Relaxed point defects in BaTe (Fm-3m)

Each is one defect in a periodic cell, named by the atoms that it adds and removes. Nearby atoms may have rearranged, and its site needn't be the most stable one. Unless it was free, the lattice is the bulk crystal's, which may come from another functional.

One Te vacancy (Ba27Te26, charge +2), relaxed in r2SCAN+rVV10:
53
Lattice="10.5237 0 -10.5237 0 10.5237 -10.5237 10.5237 10.5237 0" pbc="T T T"
Te 10.574 10.568 -17.548
Te 17.493 17.489 -17.546
Ba 21.033 17.55 -17.546
Ba 17.554 21.03 -17.545
Te 14.035 10.565 -14.082
Te 10.571 14.028 -14.086
Te 17.494 14.027 -14.089
Te 14.033 17.49 -14.082
Ba 7.026 7.021 -14.029
Te 10.532 7.006 -14.046
Ba 14.033 7.024 -14.023
Te 7.011 10.528 -14.044
Ba 10.518 10.513 -14.03
Ba 7.028 14.029 -14.027
Ba 21.035 14.029 -14.026
Ba 14.033 21.031 -14.022
Ba 14.034 14.028 -13.831
Te 10.573 3.506 -10.487
Te 7.01 7.007 -10.522
Ba 10.516 7.024 -10.54
Te 14.032 6.968 -10.482
Ba 7.026 10.514 -10.538
Te 10.536 10.532 -10.521
Ba 14.034 10.507 -10.541
Te 17.535 10.53 -10.522
Te 3.51 10.569 -10.48
Te 6.972 14.031 -10.489
Ba 10.511 14.032 -10.544
Te 14.032 14.027 -10.484
Ba 17.555 14.03 -10.547
Te 10.532 17.531 -10.523
Ba 14.032 17.55 -10.542
Te 6.97 3.502 -7.026
Ba 10.317 3.506 -7.025
Te 3.506 6.969 -7.022
Ba 7.029 7.025 -7.02
Te 10.572 6.967 -7.024
Ba 14.033 7.221 -7.02
Ba 3.51 10.314 -7.019
Ba 10.511 10.508 -7.021
Te 6.97 10.567 -7.022
Te 14.032 10.565 -7.02
Ba 7.225 14.029 -7.025
Te 10.569 14.028 -7.024
Ba 14.031 14.029 -7.019
Te 3.507 3.502 -3.556
Te 7.01 7.006 -3.521
Ba 10.517 7.02 -3.506
Ba 7.027 10.511 -3.505
Te 10.532 10.527 -3.522
Ba 3.51 3.507 -0.212
Ba 7.025 7.022 -0.014
Ba 10.516 10.513 -0.016

One Te vacancy (Ba27Te26, charge +1, atomic moments summing to 0.2 μB), relaxed in r2SCAN+rVV10:
53
Lattice="10.5237 0 -10.5237 0 10.5237 -10.5237 10.5237 10.5237 0" pbc="T T T"
Te 10.544 10.541 -17.549
Te 17.521 17.516 -17.544
Ba 17.546 21.039 -17.545
Te 14.033 10.542 -14.059
Te 10.547 14.028 -14.06
Te 17.522 14.03 -14.057
Te 14.036 17.517 -14.058
Ba 7.026 7.021 -14.03
Te 10.531 7.007 -14.043
Te 7.014 10.526 -14.042
Ba 10.519 10.515 -14.034
Ba 7.022 14.029 -14.032
Ba 14.039 14.03 -13.982
Ba 14.034 21.039 -14.031
Te 10.543 3.502 -10.511
Te 7.012 7.007 -10.525
Ba 10.517 7.019 -10.538
Te 14.03 6.991 -10.508
Te 3.505 10.542 -10.509
Ba 7.021 10.515 -10.535
Te 10.529 10.525 -10.528
Ba 14.034 10.514 -10.536
Te 17.537 10.526 -10.524
Te 6.996 14.028 -10.508
Ba 10.519 14.03 -10.537
Te 14.028 14.027 -10.533
Ba 17.546 14.029 -10.536
Te 10.529 17.534 -10.526
Ba 14.033 17.543 -10.536
Te 7.021 3.506 -7.019
Ba 10.469 3.505 -7.028
Te 3.509 7.018 -7.023
Ba 7.023 7.019 -7.022
Te 10.546 6.992 -7.024
Ba 14.034 7.071 -7.02
Ba 3.508 10.465 -7.022
Te 6.995 10.543 -7.021
Ba 10.518 10.514 -7.022
Te 14.031 10.518 -7.023
Ba 7.073 14.03 -7.017
Te 10.522 14.027 -7.027
Ba 14.033 14.03 -7.021
Ba 10.519 17.542 -7.022
Te 3.512 3.506 -3.51
Ba 3.51 7.019 -3.508
Te 7.014 7.009 -3.52
Ba 10.52 7.019 -3.508
Ba 7.024 10.514 -3.506
Te 10.531 10.527 -3.519
Ba 10.519 14.029 -3.508
Ba 3.504 3.504 -0.06
Ba 7.022 7.019 -0.012
Ba 10.516 10.512 -0.015

One Ba vacancy (Ba26Te27, charge -2), relaxed in r2SCAN+rVV10:
53
Lattice="10.5237 0 -10.5237 0 10.5237 -10.5237 10.5237 10.5237 0" pbc="T T T"
Te 10.524 10.522 -17.462
Te 14.043 14.041 -17.534
Te 17.53 17.527 -17.531
Te 7 10.522 -14.052
Te 10.524 14.049 -14.051
Ba 7.025 7.021 -14.025
Te 10.524 7 -14.048
Ba 14.025 7.023 -14.025
Ba 10.525 10.524 -14.041
Te 14.048 10.523 -14.049
Ba 7.024 14.024 -14.027
Ba 14.026 14.023 -14.029
Te 17.532 14.041 -14.046
Te 14.044 17.53 -14.045
Te 10.525 3.588 -10.527
Te 7 6.998 -10.526
Ba 10.524 7.009 -10.525
Te 14.048 7 -10.524
Te 3.589 10.524 -10.527
Ba 7.012 10.522 -10.528
Te 10.528 10.522 -10.526
Ba 14.04 10.523 -10.527
Te 17.461 10.522 -10.527
Te 7.002 14.046 -10.527
Ba 10.525 14.037 -10.526
Te 14.05 14.047 -10.527
Ba 17.6 13.971 -10.527
Te 10.524 17.462 -10.524
Ba 13.974 17.598 -10.527
Ba 10.524 3.447 -7.078
Ba -0.001 7.073 -7.074
Ba 3.448 10.523 -7.078
Ba 17.596 10.522 -7.076
Te 7.005 3.515 -7.009
Te 3.517 7.004 -7.008
Ba 7.024 7.022 -7.025
Te 10.525 6.998 -7.001
Ba 14.024 7.021 -7.026
Te 7.002 10.522 -7.004
Ba 10.525 10.522 -7.01
Te 14.049 10.522 -7.004
Ba 7.023 14.021 -7.027
Te 10.524 14.047 -7.002
Ba 14.023 14.023 -7.027
Te 10.525 10.524 -3.585
Ba 0.002 3.45 -3.452
Te 3.519 3.517 -3.521
Te 7.007 7.004 -3.52
Ba 10.525 7.076 -3.45
Ba 7.076 10.523 -3.452
Ba 13.976 10.524 -3.456
Ba 3.45 3.45 -0.004
Ba 7.074 7.074 -0.001

One Ba vacancy (Ba26Te27, charge -1, atomic moments summing to 0.6 μB), relaxed in r2SCAN+rVV10:
53
Lattice="10.5237 0 -10.5237 0 10.5237 -10.5237 10.5237 10.5237 0" pbc="T T T"
Te 10.518 10.523 -17.475
Te 14.038 14.035 -17.537
Te 17.532 17.533 -17.534
Ba 10.527 3.477 -13.982
Ba 7.022 7.017 -14.029
Te 10.526 7.016 -14.048
Ba 14.029 7.016 -14.031
Te 7.014 10.523 -14.037
Ba 10.53 10.523 -14.041
Te 14.038 10.523 -14.04
Ba 7.021 14.028 -14.03
Te 10.526 14.031 -14.047
Ba 14.031 14.03 -14.032
Te 17.536 14.035 -14.04
Te 14.04 17.535 -14.042
Ba 10.526 17.57 -13.983
Ba 7.07 3.477 -10.525
Ba 13.982 3.478 -10.528
Te 10.526 3.581 -10.525
Te 7.002 7.015 -10.525
Ba 10.524 7.001 -10.527
Te 14.045 7.016 -10.527
Te 3.575 10.524 -10.532
Ba 7.011 10.523 -10.521
Te 10.525 10.523 -10.525
Ba 14.039 10.523 -10.532
Te 17.473 10.522 -10.522
Te 7.004 14.03 -10.525
Ba 10.526 14.047 -10.525
Te 14.048 14.031 -10.528
Te 10.524 17.467 -10.527
Ba 7.068 17.568 -10.525
Ba 13.98 17.569 -10.528
Ba 10.523 3.477 -7.069
Ba 3.465 10.523 -7.06
Ba 17.576 10.522 -7.053
Ba 10.522 17.569 -7.069
Te 7.009 3.51 -7.012
Te 3.513 7.011 -7.013
Ba 7.019 7.015 -7.021
Te 10.523 7.015 -7.005
Ba 14.028 7.017 -7.023
Te 7.01 10.521 -7.014
Ba 10.52 10.523 -7.01
Te 14.036 10.523 -7.017
Ba 7.019 14.028 -7.021
Te 10.524 14.031 -7.003
Ba 14.028 14.029 -7.023
Te 10.531 10.524 -3.575
Te 3.516 3.512 -3.519
Te 7.01 7.011 -3.516
Ba 7.059 10.523 -3.47
Ba 13.998 10.523 -3.476

Te in place of one Ba atom (Ba26Te28, charge +2), relaxed in r2SCAN+rVV10:
54
Lattice="10.5237 0 -10.5237 0 10.5237 -10.5237 10.5237 10.5237 0" pbc="T T T"
Te 10.506 10.519 -17.944
Te 14.017 14.019 -17.559
Te 17.551 17.551 -17.554
Ba 17.526 14.043 -17.531
Ba 14.043 17.527 -17.536
Ba 10.535 10.526 -14.052
Ba 14.049 14.043 -14.052
Te 10.53 7.03 -14.022
Te 7.038 10.525 -14.018
Te 14.03 10.524 -14.031
Te 10.53 14.02 -14.024
Te 17.558 14.02 -14.023
Ba 17.535 17.529 -14.046
Te 14.028 17.552 -14.029
Te 10.524 3.119 -10.533
Te 7.033 7.029 -10.526
Ba 10.527 7.002 -10.526
Te 14.021 7.028 -10.531
Te 3.116 10.519 -10.548
Ba 6.999 10.527 -10.518
Te 10.526 10.526 -10.525
Ba 14.056 10.524 -10.535
Te 17.931 10.525 -10.51
Te 7.029 14.023 -10.528
Te 14.02 14.019 -10.533
Ba 17.527 14.044 -10.526
Ba 10.525 14.054 -10.528
Ba 14.05 17.526 -10.532
Te 10.529 17.915 -10.527
Ba 3.519 3.519 -7.012
Te 7.026 3.499 -7.03
Ba 10.522 3.517 -7.009
Te 3.495 7.029 -7.035
Ba 7.004 7.005 -7.006
Te 10.524 7.025 -7.033
Ba 3.511 10.524 -7.017
Te 7.02 10.524 -7.023
Ba 10.517 10.524 -6.993
Te 14.015 10.523 -7.038
Ba 17.519 10.525 -7.001
Te 10.523 14.021 -7.033
Ba 10.523 17.527 -7.005
Ba 3.533 0.001 -3.535
Ba 0.006 3.52 -3.527
Te 3.502 3.497 -3.505
Ba 7.01 3.522 -3.523
Ba 3.526 7.006 -3.526
Te 7.035 7.031 -3.499
Ba 10.531 7.005 -3.525
Ba 7.016 10.525 -3.513
Te 10.547 10.525 -3.129
Te 0.003 0 -0.004
Ba 3.522 3.52 -0.007
Ba 7.005 7.007 -0.002

Te in place of one Ba atom (Ba26Te28, charge -2), loosely relaxed in r2SCAN+rVV10:
54
Lattice="10.5237 0 -10.5237 0 10.5237 -10.5237 10.5237 10.5237 0" pbc="T T T"
Ba 10.537 7.049 -17.552
Ba 13.948 10.516 -17.612
Ba 10.535 13.987 -17.556
Te 14.054 14.031 -17.512
Te 17.545 17.529 -17.521
Ba 7.07 10.515 -17.423
Te 10.511 10.519 -17.45
Ba 17.461 10.514 -14.097
Te 17.509 14.036 -14.058
Ba 7.034 6.992 -14.007
Te 10.526 6.972 -14.014
Ba 14.017 6.996 -14.007
Ba 3.605 10.517 -13.961
Te 7.062 10.516 -13.969
Ba 10.531 10.519 -14.039
Te 13.994 10.518 -14.038
Ba 7.034 14.042 -14.01
Ba 14.015 14.039 -14.008
Te 10.526 14.067 -14.015
Te 14.046 17.531 -14.02
Ba 10.5 3.391 -13.89
Ba 10.496 17.65 -13.886
Te 19.757 10.518 -11.778
Ba 3.497 7.047 -10.505
Te 7.034 6.965 -10.517
Ba 10.551 7.02 -10.493
Te 14.091 7.011 -10.511
Te 3.59 10.518 -10.523
Ba 7.001 10.514 -10.503
Te 10.491 10.521 -10.545
Ba 13.912 10.517 -10.53
Ba 17.686 13.901 -10.547
Ba 3.493 13.987 -10.506
Ba 10.551 14.018 -10.495
Te 14.092 14.023 -10.515
Te 7.032 14.066 -10.518
Ba 7.162 17.652 -10.55
Te 10.605 3.657 -10.447
Te 10.609 17.379 -10.441
Te 17.212 10.513 -10.244
Ba 10.504 10.516 -7.116
Te 7.022 3.5 -6.997
Te 3.531 7 -6.987
Ba 7.034 6.992 -7.028
Te 10.528 7.011 -6.953
Ba 14.032 7.022 -7.009
Te 6.999 10.514 -7.039
Te 14.039 10.515 -6.991
Ba 7.032 14.036 -7.028
Te 10.527 14.022 -6.953
Ba 14.033 14.01 -7.011
Te 10.781 10.521 -3.807
Te 3.524 3.503 -3.497
Te 6.984 6.994 -3.537

Te in place of one Ba atom (Ba26Te28, charge +1, atomic moments summing to 0.6 μB), relaxed in r2SCAN+rVV10:
54
Lattice="10.5237 0 -10.5237 0 10.5237 -10.5237 10.5237 10.5237 0" pbc="T T T"
Te 14.029 14.028 -17.563
Te 17.542 17.541 -17.551
Ba 10.523 7.049 -17.514
Ba 7.041 10.524 -17.503
Te 10.514 10.522 -17.472
Ba 13.991 10.523 -17.531
Ba 10.522 13.996 -17.517
Ba 17.536 14.037 -17.53
Ba 14.037 17.535 -17.539
Ba 14.042 14.037 -14.051
Te 10.528 6.993 -14
Te 7.003 10.524 -13.993
Ba 10.533 10.525 -14.014
Te 14.066 10.524 -14.016
Te 17.549 14.03 -14.019
Te 10.528 14.057 -14.003
Te 14.035 17.542 -14.032
Ba 17.538 17.536 -14.042
Te 3.113 10.52 -10.555
Te 10.523 3.116 -10.533
Ba 7.012 3.509 -10.524
Te 7.026 7.022 -10.524
Ba 10.526 6.986 -10.526
Te 14.026 7.021 -10.532
Ba 17.538 7.018 -10.522
Ba 6.981 10.525 -10.519
Te 10.525 10.524 -10.528
Ba 14.069 10.523 -10.537
Te 17.942 10.528 -10.502
Te 7.025 14.027 -10.525
Te 14.025 14.025 -10.533
Ba 10.525 14.064 -10.528
Ba 14.039 17.538 -10.534
Te 10.527 17.927 -10.525
Te 10.525 6.991 -7.052
Te 14.05 10.524 -7.064
Te 10.524 14.056 -7.054
Ba 3.512 3.513 -7.016
Te 7.017 3.508 -7.029
Te 3.507 7.02 -7.037
Ba 7.012 7.012 -7.006
Te 6.988 10.524 -7.041
Ba 10.519 10.524 -7.042
Te 10.538 10.525 -3.584
Ba 14.011 10.524 -3.554
Te 3.51 3.506 -3.509
Ba 7.015 3.513 -3.52
Ba 3.518 7.01 -3.526
Te 7.026 7.021 -3.494
Ba 10.532 7.052 -3.54
Ba 7.063 10.526 -3.527
Ba 10.53 13.998 -3.544
Te 0.002 0.001 -0.004
Ba 3.513 3.506 -0.012

Te in place of one Ba atom (Ba26Te28, charge -1, atomic moments summing to 0.5 μB), loosely relaxed in r2SCAN+rVV10:
54
Lattice="10.5237 0 -10.5237 0 10.5237 -10.5237 10.5237 10.5237 0" pbc="T T T"
Ba 13.976 13.981 -21.036
Ba 13.964 10.529 -17.602
Ba 10.53 13.981 -17.587
Ba 10.526 7.076 -17.54
Te 10.519 10.526 -17.454
Te 14.042 14.043 -17.523
Ba 17.54 14.034 -17.528
Te 17.536 17.537 -17.527
Ba 7.079 10.524 -17.426
Ba 10.544 3.511 -13.957
Ba 7.027 6.994 -14.012
Te 10.524 7.016 -14.021
Ba 14.018 7.01 -14.026
Ba 3.617 10.525 -13.962
Te 7.075 10.514 -13.967
Ba 10.56 10.533 -14.034
Te 14.059 10.523 -14.03
Ba 7.032 14.027 -14.008
Ba 14.036 14.035 -14.025
Te 17.555 13.998 -14.009
Te 10.535 14.053 -14.028
Te 14.036 17.537 -14.027
Ba 7.082 3.511 -10.498
Te 10.525 3.589 -10.514
Te 7.018 7.016 -10.515
Ba 10.531 7.009 -10.508
Te 14.051 7.017 -10.523
Ba 3.499 7.077 -10.513
Te 3.584 10.528 -10.524
Ba 7.005 10.534 -10.481
Te 10.513 10.534 -10.526
Ba 13.941 10.524 -10.531
Ba 10.523 14.026 -10.516
Te 14.052 14.041 -10.519
Te 7.012 14.054 -10.504
Te 10.556 17.462 -10.485
Te 17.333 10.54 -10.313
Ba 10.509 10.524 -7.099
Ba 3.504 3.506 -7.011
Te 7.013 3.512 -6.989
Te 3.511 7.014 -7.003
Ba 7.012 7.012 -7.022
Te 10.515 7.017 -6.986
Ba 14.023 7.025 -7.015
Te 7.011 10.523 -6.983
Te 14.047 10.532 -6.994
Te 10.519 14.04 -6.986
Te 10.729 10.54 -3.708
Te 3.53 3.511 -3.503
Te 6.979 6.978 -3.538
Ba 10.493 7.043 -3.46
Ba 7.016 10.483 -3.503
Te 9.423 10.064 -1.097
Ba 7.055 7.043 -0.023

Ba in place of one Te atom (Ba28Te26, charge +2, atomic moments summing to 0.5 μB), relaxed in r2SCAN+rVV10:
54
Lattice="10.5237 0 -10.5237 0 10.5237 -10.5237 10.5237 10.5237 0" pbc="T T T"
Ba 17.577 17.585 -21.024
Ba 13.042 12.916 -18.564
Ba 10.504 7.016 -17.504
Ba 7.014 10.51 -17.501
Te 10.675 10.691 -17.502
Ba 17.572 14.047 -17.484
Te 17.53 17.535 -17.516
Ba 10.518 3.534 -14.019
Ba 7.04 7.038 -14.002
Te 10.553 7.038 -14.002
Ba 3.544 10.506 -14.028
Te 7.049 10.546 -13.997
Te 14.069 10.525 -13.983
Ba 17.583 10.531 -13.981
Ba 10.558 10.55 -13.97
Ba 7.026 14.037 -14.012
Ba 14.072 14.031 -14.005
Te 17.557 14.044 -14.007
Te 10.554 14.064 -14.02
Te 14.051 17.53 -14.04
Ba 10.546 17.586 -13.985
Te 14.045 14.053 -10.585
Ba 7.02 3.533 -10.522
Ba 3.537 7.012 -10.539
Te 7.039 7.036 -10.49
Ba 10.557 7.063 -10.484
Te 14.069 7.083 -10.535
Ba 7.073 10.546 -10.49
Te 10.558 10.56 -10.485
Ba 14.06 10.554 -10.495
Te 17.571 10.565 -10.473
Te 7.002 14.059 -10.474
Ba 10.537 14.056 -10.5
Te 10.561 17.563 -10.478
Te 10.673 3.505 -10.359
Te 3.552 10.678 -10.373
Ba 13.912 13.893 -7.134
Te 6.807 3.506 -7.003
Te 3.495 6.774 -7.02
Ba 7.016 7.026 -6.993
Ba 14.018 7.004 -7.031
Te 10.51 7.079 -6.971
Te 14.048 10.442 -6.99
Te 7.033 10.545 -6.978
Ba 10.542 10.554 -6.984
Te 10.459 14.054 -6.995
Ba 10.039 3.729 -6.853
Ba 3.686 9.986 -6.807
Te 3.511 3.506 -3.72
Ba 3.529 7.023 -3.5
Te 7.032 7.015 -3.491
Te 10.569 10.566 -3.475
Ba 3.647 3.734 -0.494
Ba 10.5 10.491 -0.023

Ba in place of one Te atom (Ba28Te26, charge +4), loosely relaxed in r2SCAN+rVV10:
54
Lattice="10.5237 0 -10.5237 0 10.5237 -10.5237 10.5237 10.5237 0" pbc="T T T"
Ba 17.585 17.579 -21.026
Ba 12.965 12.963 -18.597
Ba 10.514 7.027 -17.507
Ba 7.032 10.509 -17.507
Te 10.732 10.729 -17.523
Te 17.523 17.518 -17.514
Te 14.055 10.594 -14.054
Te 10.586 14.051 -14.051
Ba 10.512 3.532 -14.011
Ba 7.049 7.047 -13.996
Te 10.561 7.031 -14.009
Ba 14.047 7.032 -14.004
Ba 3.535 10.512 -14.008
Ba 10.54 10.538 -13.962
Ba 17.584 10.538 -13.984
Te 7.033 10.558 -14.011
Ba 7.031 14.043 -14.008
Te 17.52 14.052 -14.048
Te 14.053 17.522 -14.041
Ba 10.54 17.58 -13.982
Ba 14.061 14.064 -13.835
Ba 7.028 3.531 -10.531
Ba 3.536 7.027 -10.526
Te 7.034 7.031 -10.484
Ba 10.542 7.076 -10.501
Ba 7.082 10.539 -10.502
Ba 14.053 10.518 -10.52
Te 10.563 10.559 -10.482
Te 17.554 10.565 -10.473
Ba 10.525 14.05 -10.518
Te 14.05 14.044 -10.536
Te 6.992 14.052 -10.454
Te 10.573 17.55 -10.471
Te 14.056 6.983 -10.444
Te 10.73 3.507 -10.311
Te 3.515 10.727 -10.31
Ba 13.9 13.897 -7.141
Te 6.739 3.503 -7.014
Te 3.508 6.737 -7.01
Ba 7.037 7.033 -6.995
Te 10.599 6.979 -6.987
Ba 14.066 7.197 -6.975
Ba 10.52 10.514 -6.99
Te 14.049 10.5 -6.991
Te 6.988 10.592 -6.988
Te 10.503 14.042 -6.992
Ba 7.202 14.061 -6.983
Ba 9.897 3.689 -6.823
Ba 3.696 9.894 -6.822
Te 3.503 3.504 -3.777
Te 7.021 7.019 -3.496
Te 10.571 10.566 -3.488
Ba 3.695 3.69 -0.618
Ba 10.459 10.456 -0.058

Ba in place of one Te atom (Ba28Te26, charge -2, atomic moments summing to 0.6 μB), loosely relaxed in r2SCAN+rVV10:
54
Lattice="10.5237 0 -10.5237 0 10.5237 -10.5237 10.5237 10.5237 0" pbc="T T T"
Ba 10.527 10.531 -21.04
Ba 13.815 13.645 -17.662
Te 10.568 10.56 -17.552
Ba 7.024 10.512 -17.536
Ba 17.579 14.047 -17.51
Ba 21.034 17.543 -17.539
Te 17.552 17.555 -17.531
Ba 10.513 3.51 -14.023
Te 10.531 7.014 -14.029
Ba 3.515 10.513 -14.027
Te 7.024 10.525 -14.027
Ba 10.546 10.536 -14.045
Te 14.033 10.52 -14.043
Ba 17.525 10.546 -14.046
Te 10.514 14.033 -14.023
Te 17.587 14.049 -13.983
Ba 10.53 17.537 -14.037
Te 14.032 17.549 -14.015
Ba 17.536 17.535 -14.038
Ba 14.065 14.041 -13.943
Te 14.031 7.052 -10.558
Ba 7.023 3.511 -10.528
Te 10.554 3.498 -10.486
Te 7.018 7.02 -10.518
Ba 10.544 7.01 -10.505
Ba 17.526 7.014 -10.511
Ba 7.015 10.533 -10.509
Te 10.528 10.522 -10.525
Ba 14.033 10.512 -10.542
Te 17.547 10.533 -10.52
Te 3.499 10.568 -10.47
Te 7.026 14.031 -10.533
Ba 10.513 14.033 -10.527
Te 14.027 14.021 -10.514
Ba 14.031 17.537 -10.528
Te 10.526 17.55 -10.52
Te 6.916 3.501 -7.01
Ba 10.267 3.538 -6.994
Te 3.506 6.877 -7.012
Ba 7.018 7.013 -7.011
Te 10.513 7.012 -7.012
Ba 14.042 7.106 -7.022
Ba 3.532 10.199 -6.989
Te 7.004 10.521 -7.019
Ba 10.507 10.506 -7.018
Te 14.029 10.513 -7.025
Te 10.495 14.019 -7.015
Ba 13.975 13.969 -7.04
Te 3.508 3.505 -3.568
Ba 7.015 3.512 -3.505
Ba 3.515 7.021 -3.505
Te 7.017 7.026 -3.508
Te 10.529 10.528 -3.502
Ba 3.533 3.566 -0.193

Ba in place of one Te atom (Ba28Te26, charge -4), relaxed in r2SCAN+rVV10:
54
Lattice="10.5237 0 -10.5237 0 10.5237 -10.5237 10.5237 10.5237 0" pbc="T T T"
Ba 10.553 10.551 -21.022
Ba 17.523 17.518 -21.03
Te 10.518 10.51 -17.551
Ba 7.032 10.525 -17.533
Ba 14.034 14.015 -17.543
Ba 21.037 17.539 -17.547
Te 17.553 17.556 -17.537
Ba 10.546 10.547 -14.056
Ba 17.517 10.547 -14.057
Ba 10.547 17.518 -14.052
Ba 17.516 17.518 -14.058
Ba 10.524 3.509 -14.03
Te 10.524 7.021 -14.029
Ba 14.041 7.016 -14.018
Ba 3.518 10.525 -14.016
Te 7.02 10.516 -14.031
Te 14.038 10.509 -14.022
Ba 7.032 14.034 -14.018
Te 10.499 14.031 -14.008
Te 17.58 14.033 -13.994
Te 14.039 17.558 -14.02
Ba 14.026 14.034 -13.93
Te 10.485 3.512 -10.566
Te 7.045 14.032 -10.55
Ba 7.019 3.51 -10.529
Te 7.023 7.023 -10.526
Ba 10.552 6.995 -10.5
Te 14.029 7.033 -10.534
Te 3.502 10.51 -10.532
Ba 6.996 10.548 -10.506
Te 10.526 10.515 -10.525
Ba 14.031 10.523 -10.54
Te 17.552 10.521 -10.527
Ba 10.51 14.035 -10.542
Te 14.027 14.029 -10.492
Ba 14.028 17.539 -10.539
Te 10.526 17.557 -10.525
Te 6.981 3.508 -7.013
Ba 10.414 3.509 -7.011
Te 3.511 6.948 -7.018
Ba 7.032 7.015 -7.01
Te 10.517 7.031 -7.022
Ba 14.036 7.21 -7.015
Ba 3.51 10.316 -7.016
Te 7.027 10.509 -7.013
Ba 10.512 10.524 -7.019
Te 14.031 10.585 -7.018
Ba 7.128 14.033 -7.025
Te 10.56 14.029 -7.024
Ba 14.033 14.029 -7.018
Te 3.515 3.508 -3.546
Te 7.02 7.027 -3.51
Te 10.524 10.521 -3.497
Ba 3.517 3.509 -0.108

Ba in place of one Te atom (Ba28Te26, charge +3, atomic moments summing to 0.2 μB), loosely relaxed in r2SCAN+rVV10:
54
Lattice="10.5237 0 -10.5237 0 10.5237 -10.5237 10.5237 10.5237 0" pbc="T T T"
Ba 17.588 17.582 -21.019
Ba 12.96 12.966 -18.603
Ba 10.514 7.022 -17.504
Ba 7.025 10.51 -17.502
Te 10.704 10.701 -17.503
Ba 17.561 14.065 -17.497
Ba 14.072 17.563 -17.493
Te 17.555 17.551 -17.509
Ba 10.511 3.535 -14.021
Ba 7.049 7.044 -13.993
Te 10.561 7.036 -14.003
Ba 14.049 7.027 -14.01
Ba 3.54 10.51 -14.016
Ba 10.551 10.546 -13.957
Ba 17.59 10.54 -13.977
Te 7.041 10.553 -14.002
Te 14.065 10.556 -14.013
Ba 7.028 14.042 -14.014
Te 10.556 14.057 -14.021
Ba 14.07 14.065 -14.004
Te 17.554 14.05 -14.013
Ba 10.547 17.581 -13.978
Te 14.058 17.551 -14.01
Te 14.046 14.047 -10.599
Ba 7.019 3.535 -10.531
Ba 3.538 7.022 -10.527
Te 7.038 7.036 -10.483
Te 14.061 7.017 -10.477
Ba 10.547 7.082 -10.494
Ba 7.085 10.546 -10.492
Ba 14.058 10.529 -10.506
Te 10.564 10.562 -10.477
Te 17.566 10.568 -10.469
Te 7.024 14.058 -10.488
Ba 10.534 14.056 -10.509
Te 10.572 17.563 -10.47
Te 10.698 3.535 -10.344
Te 3.539 10.703 -10.336
Ba 13.877 13.88 -7.163
Te 6.744 3.501 -7.012
Te 3.506 6.749 -7.012
Ba 7.031 7.027 -6.994
Te 10.565 7.015 -6.98
Te 14.053 10.442 -6.989
Ba 10.536 10.529 -6.983
Te 7.028 10.556 -6.978
Te 10.441 14.046 -6.996
Ba 9.932 3.706 -6.81
Ba 3.717 9.938 -6.8
Te 3.506 3.502 -3.772
Te 7.026 7.02 -3.492
Te 10.573 10.568 -3.475
Ba 3.71 3.707 -0.582
Ba 10.483 10.48 -0.035

Ba in place of one Te atom (Ba28Te26, charge +1, atomic moments summing to 0.3 μB), relaxed in r2SCAN+rVV10:
54
Lattice="10.5237 0 -10.5237 0 10.5237 -10.5237 10.5237 10.5237 0" pbc="T T T"
Ba 17.579 17.579 -21.026
Ba 13.006 12.981 -18.558
Ba 10.511 7.016 -17.509
Ba 7.024 10.509 -17.499
Te 10.654 10.638 -17.514
Ba 17.501 14.015 -17.536
Ba 14.021 17.514 -17.541
Te 17.537 17.536 -17.516
Ba 14.026 14.015 -14.076
Ba 10.512 3.535 -14.027
Ba 7.035 7.037 -14.005
Te 10.55 7.042 -13.998
Ba 3.543 10.506 -14.018
Te 7.05 10.544 -13.994
Ba 17.586 10.532 -13.978
Ba 10.566 10.567 -13.988
Ba 7.02 14.039 -14.02
Te 17.541 14.043 -14.021
Te 10.511 14.073 -13.972
Te 14.05 17.535 -14.027
Ba 10.544 17.576 -13.987
Te 14.079 10.495 -13.949
Te 14.045 14.05 -10.603
Ba 7.019 3.538 -10.527
Ba 3.533 7.019 -10.531
Te 7.043 7.042 -10.493
Ba 10.559 7.063 -10.479
Te 14.072 7.069 -10.524
Ba 7.055 10.565 -10.476
Te 10.554 10.558 -10.489
Ba 14.056 10.552 -10.486
Te 17.572 10.566 -10.474
Te 7.068 14.075 -10.529
Ba 10.548 14.06 -10.492
Te 10.56 17.571 -10.482
Te 10.65 3.534 -10.391
Te 3.533 10.645 -10.385
Ba 13.907 13.919 -7.136
Te 6.814 3.495 -7.007
Te 3.507 6.825 -7.013
Ba 7.023 7.012 -6.994
Te 10.515 7.069 -6.971
Te 14.055 10.448 -6.987
Te 7.091 10.493 -6.962
Ba 10.556 10.552 -6.986
Te 10.443 14.046 -6.997
Ba 10.079 3.699 -6.828
Ba 3.707 10.097 -6.803
Te 3.509 3.494 -3.703
Ba 3.529 7.011 -3.496
Te 7.03 7.02 -3.491
Te 10.566 10.562 -3.472
Ba 3.681 3.693 -0.44
Ba 10.515 10.509 -0.007
